Relaxed structures: R-3m Ca2PI(0001) on C2/c GdNbO4(22-1)

6 cells of Ca2PI(0001) on 2 of GdNbO4(22-1), with [1-100] along [102]; the film is strained by +3.6% and +1.0% in the plane and −1.8% along its normal. The learned potential PET-MAD placed the film on the substrate, for up to three pairs of terminations. DFT then relaxed up to 6 Å on each side of the interface, with the rest of the substrate held and the rest of the film rigid, and the same atoms of each slab alone.

The interface (36 Ca, 28 Gd, 18 I, 28 Nb, 112 O and 18 P atoms), relaxed in r2SCAN+rVV10:
240
Lattice="-0.1828 7.6376 0 -13.0988 0 0 0 0 57.6" pbc="T T F"
O -9.09 3.936 7.129
O -2.541 3.936 7.129
O -12.957 4.342 8.22
O -6.408 4.342 8.22
O -10.662 6.435 8.155
O -4.112 6.435 8.155
O -13.055 0.102 8.373
O -6.506 0.102 8.373
Nb -8.753 4.041 8.813
Nb -2.204 4.041 8.813
Nb -12.342 6.059 8.776
Nb -5.793 6.059 8.776
Gd -8.766 0.118 8.989
Gd -2.217 0.118 8.989
Gd -12.243 2.279 9.005
Gd -5.694 2.279 9.005
O -7.957 2.295 9.267
O -1.408 2.295 9.267
O -8.199 5.814 9.539
O -1.65 5.814 9.539
O -10.478 3.638 9.552
O -3.929 3.638 9.552
O -10.744 0.738 10.058
O -4.195 0.738 10.058
O -12.179 5.771 10.612
O -5.63 5.771 10.612
O -12.552 2.625 11.121
O -6.002 2.625 11.121
O -8.275 0.483 11.166
O -1.726 0.483 11.166
O -8.522 3.975 11.488
O -1.973 3.975 11.488
Nb -7.745 2.271 11.718
Nb -1.195 2.271 11.718
Gd -10.864 4.182 11.775
Gd -4.315 4.182 11.775
Nb -10.607 0.352 11.899
Nb -4.058 0.352 11.899
Gd -7.573 6.049 11.854
Gd -1.024 6.049 11.854
O -9.972 6.286 12.241
O -3.422 6.286 12.241
O -12.324 0.06 12.517
O -5.775 0.06 12.517
O -10.02 2.086 12.477
O -3.47 2.086 12.477
O -12.787 4.548 13.065
O -6.237 4.548 13.065
O -7.508 1.981 13.513
O -0.958 1.981 13.513
O -10.285 4.435 14.111
O -3.736 4.435 14.111
O -7.98 6.495 14.079
O -1.431 6.495 14.079
O -10.33 0.254 14.337
O -3.781 0.254 14.337
Nb -9.709 6.18 14.668
Nb -3.159 6.18 14.668
Gd -12.711 0.455 14.755
Gd -6.162 0.455 14.755
Gd -9.41 2.366 14.801
Gd -2.861 2.366 14.801
Nb -12.596 4.279 14.888
Nb -6.046 4.279 14.888
O -11.791 2.567 15.219
O -5.242 2.567 15.219
O -12.019 6.023 15.445
O -5.47 6.023 15.445
O -7.775 3.963 15.477
O -1.225 3.963 15.477
O -8.065 0.84 16.043
O -1.515 0.84 16.043
O -9.518 5.91 16.491
O -2.968 5.91 16.491
O -12.112 0.727 17.089
O -5.563 0.727 17.089
O -9.807 2.788 17.058
O -3.258 2.788 17.058
O -12.34 4.184 17.316
O -5.791 4.184 17.316
Nb -11.536 2.472 17.646
Nb -4.986 2.472 17.646
Gd -8.172 4.385 17.733
Gd -1.623 4.385 17.733
Gd -11.42 6.296 17.78
Gd -4.871 6.296 17.78
Nb -7.873 0.571 17.867
Nb -1.324 0.571 17.867
O -7.252 6.497 18.198
O -0.702 6.497 18.198
O -7.297 2.316 18.424
O -0.748 2.316 18.424
O -9.602 0.255 18.455
O -3.053 0.255 18.455
O -10.074 4.77 19.022
O -3.525 4.77 19.022
O -11.345 2.202 19.47
O -4.795 2.202 19.47
O -11.817 6.717 20.037
O -5.268 6.717 20.037
O -7.573 4.657 20.068
O -1.023 4.657 20.068
O -7.618 0.476 20.294
O -1.069 0.476 20.294
Nb -6.996 6.402 20.625
Nb -0.447 6.402 20.625
Gd -9.999 0.677 20.712
Gd -3.45 0.677 20.712
Gd -6.698 2.588 20.758
Gd -0.148 2.588 20.758
Nb -9.883 4.5 20.845
Nb -3.334 4.5 20.845
O -9.079 2.789 21.176
O -2.529 2.789 21.176
O -11.612 4.185 21.434
O -5.062 4.185 21.434
O -9.307 6.245 21.402
O -2.757 6.245 21.402
O -11.901 1.062 22
O -5.352 1.062 22
O -6.805 6.132 22.448
O -0.256 6.132 22.448
O -2.833 0.969 23.044
O -7.077 2.966 23.037
O -0.52 2.974 23.028
O -9.373 0.969 23.058
O -9.621 4.379 23.283
O -3.079 4.38 23.282
Nb -2.245 2.694 23.625
Nb -8.796 2.687 23.655
Gd -11.999 4.62 23.682
Gd -5.463 4.618 23.693
Nb -11.68 0.767 23.809
Nb -5.116 0.752 23.789
Gd -8.74 6.502 23.779
Gd -2.186 6.52 23.773
O -11.061 6.719 24.009
O -4.502 6.709 23.995
O -6.837 0.403 24.43
O -11.119 2.523 24.405
O -4.579 2.503 24.408
O -0.307 0.441 24.457
O -7.43 4.947 24.928
O -0.851 4.989 24.885
O -8.637 2.328 25.491
O -2.091 2.353 25.457
O -11.317 4.916 26.008
O -4.775 4.914 25.987
O -2.575 7.018 26.138
O -9.133 6.986 26.166
O -11.416 0.653 26.338
O -4.851 0.609 26.44
Gd -7.132 0.735 26.608
Gd -0.617 0.815 26.642
Gd -10.604 2.898 26.632
Gd -4.044 2.875 26.598
Nb -0.748 4.697 26.716
Nb -7.269 4.612 26.759
Nb -4.239 6.519 26.925
Nb -10.849 6.571 26.891
O -12.965 3.043 26.988
O -6.31 2.989 27.011
O -2.436 4.426 27.333
O -6.583 6.241 27.43
O -13.143 6.33 27.399
O -8.911 4.245 27.476
O -10.649 6.44 28.664
O -3.999 6.36 28.697
I -2.616 1.722 29.174
I -11.454 1.851 29.448
I -7.316 1.462 29.562
Ca -3.098 6.626 30.909
Ca -11.444 6.665 30.952
Ca -5.006 2.759 31.325
Ca -0.601 2.853 31.314
Ca -9.352 2.821 31.45
Ca -7.289 6.649 31.386
P -0.575 0.246 32.436
P -2.849 4.132 32.529
P -4.915 0.254 32.645
P -11.559 4.174 32.632
P -9.3 0.251 32.73
P -7.168 4.122 32.67
Ca -2.711 1.506 33.916
Ca -0.688 5.464 33.868
Ca -11.569 1.496 33.957
Ca -4.973 5.381 34.001
Ca -7.119 1.537 34.071
Ca -9.446 5.395 34.064
I -9.34 2.83 36.23
I -4.973 2.83 36.23
I -0.607 2.83 36.23
I -11.614 6.649 36.23
I -7.248 6.649 36.23
I -2.882 6.649 36.23
Ca -9.283 0.282 38.482
Ca -4.917 0.282 38.482
Ca -0.55 0.282 38.482
Ca -11.557 4.101 38.482
Ca -7.191 4.101 38.482
Ca -2.825 4.101 38.482
P -11.493 1.557 39.856
P -7.126 1.557 39.856
P -2.76 1.557 39.856
P -9.401 5.376 39.856
P -5.035 5.376 39.856
P -0.668 5.376 39.856
Ca -9.336 2.832 41.23
Ca -4.969 2.832 41.23
Ca -0.603 2.832 41.23
Ca -11.61 6.65 41.23
Ca -7.244 6.65 41.23
Ca -2.878 6.65 41.23
I -9.279 0.284 43.481
I -4.912 0.284 43.481
I -0.546 0.284 43.481
I -11.553 4.103 43.481
I -7.187 4.103 43.481
I -2.821 4.103 43.481
Ca -11.487 1.495 45.693
Ca -7.121 1.495 45.693
Ca -2.755 1.495 45.693
Ca -9.4 5.442 45.779
Ca -5.034 5.442 45.779
Ca -0.667 5.442 45.779
P -9.326 2.844 46.979
P -4.96 2.844 46.979
P -0.593 2.844 46.979
P -11.608 6.641 47.225
P -7.242 6.641 47.225
P -2.876 6.641 47.225
Ca -11.525 3.974 48.395
Ca -7.159 3.974 48.395
Ca -2.793 3.974 48.395
Ca -9.273 0.465 48.577
Ca -4.907 0.465 48.577
Ca -0.541 0.465 48.577
I -11.47 1.704 50.583
I -7.104 1.704 50.583
I -2.738 1.704 50.583

The strained slab of R-3m Ca2PI(0001) alone (36 Ca, 18 I and 18 P atoms), relaxed in r2SCAN+rVV10:
72
Lattice="-0.1828 7.6376 0 -13.0988 0 0 0 0 34.56" pbc="T T F"
I -11.494 1.375 6.548
I -7.129 1.374 6.548
I -2.762 1.375 6.548
Ca -9.322 2.638 8.563
Ca -4.956 2.638 8.563
Ca -0.59 2.638 8.563
Ca -11.621 6.768 8.757
Ca -7.255 6.767 8.757
Ca -2.889 6.767 8.757
P -11.54 4.097 9.908
P -7.173 4.097 9.909
P -2.807 4.097 9.909
P -9.272 0.259 10.155
P -4.905 0.259 10.156
P -0.539 0.259 10.155
Ca -11.477 1.601 11.441
Ca -7.11 1.601 11.441
Ca -2.744 1.601 11.441
Ca -9.381 5.304 11.36
Ca -5.014 5.304 11.36
Ca -0.648 5.303 11.359
I -9.32 2.82 13.655
I -4.953 2.82 13.655
I -0.587 2.82 13.655
I -11.594 6.639 13.655
I -7.228 6.639 13.655
I -2.862 6.639 13.655
Ca -9.263 0.272 15.906
Ca -4.896 0.272 15.906
Ca -0.53 0.272 15.906
Ca -11.537 4.091 15.906
Ca -7.171 4.091 15.906
Ca -2.805 4.091 15.906
P -11.473 1.547 17.28
P -7.106 1.547 17.28
P -2.74 1.547 17.28
P -9.381 5.366 17.28
P -5.015 5.366 17.28
P -0.648 5.366 17.28
Ca -9.316 2.822 18.654
Ca -4.949 2.822 18.654
Ca -0.583 2.822 18.654
Ca -11.59 6.641 18.654
Ca -7.224 6.641 18.654
Ca -2.858 6.641 18.654
I -9.259 0.274 20.906
I -4.892 0.274 20.906
I -0.526 0.274 20.906
I -11.533 4.093 20.906
I -7.167 4.093 20.906
I -2.801 4.093 20.906
Ca -11.467 1.485 23.117
Ca -7.101 1.485 23.117
Ca -2.735 1.485 23.117
Ca -9.38 5.432 23.204
Ca -5.014 5.432 23.204
Ca -0.647 5.432 23.204
P -9.306 2.834 24.403
P -4.94 2.834 24.403
P -0.573 2.834 24.403
P -11.588 6.631 24.649
P -7.222 6.631 24.649
P -2.856 6.631 24.649
Ca -11.505 3.965 25.819
Ca -7.139 3.965 25.819
Ca -2.772 3.965 25.819
Ca -9.253 0.455 26.001
Ca -4.887 0.455 26.001
Ca -0.521 0.455 26.001
I -11.45 1.694 28.007
I -7.084 1.694 28.007
I -2.717 1.694 28.007
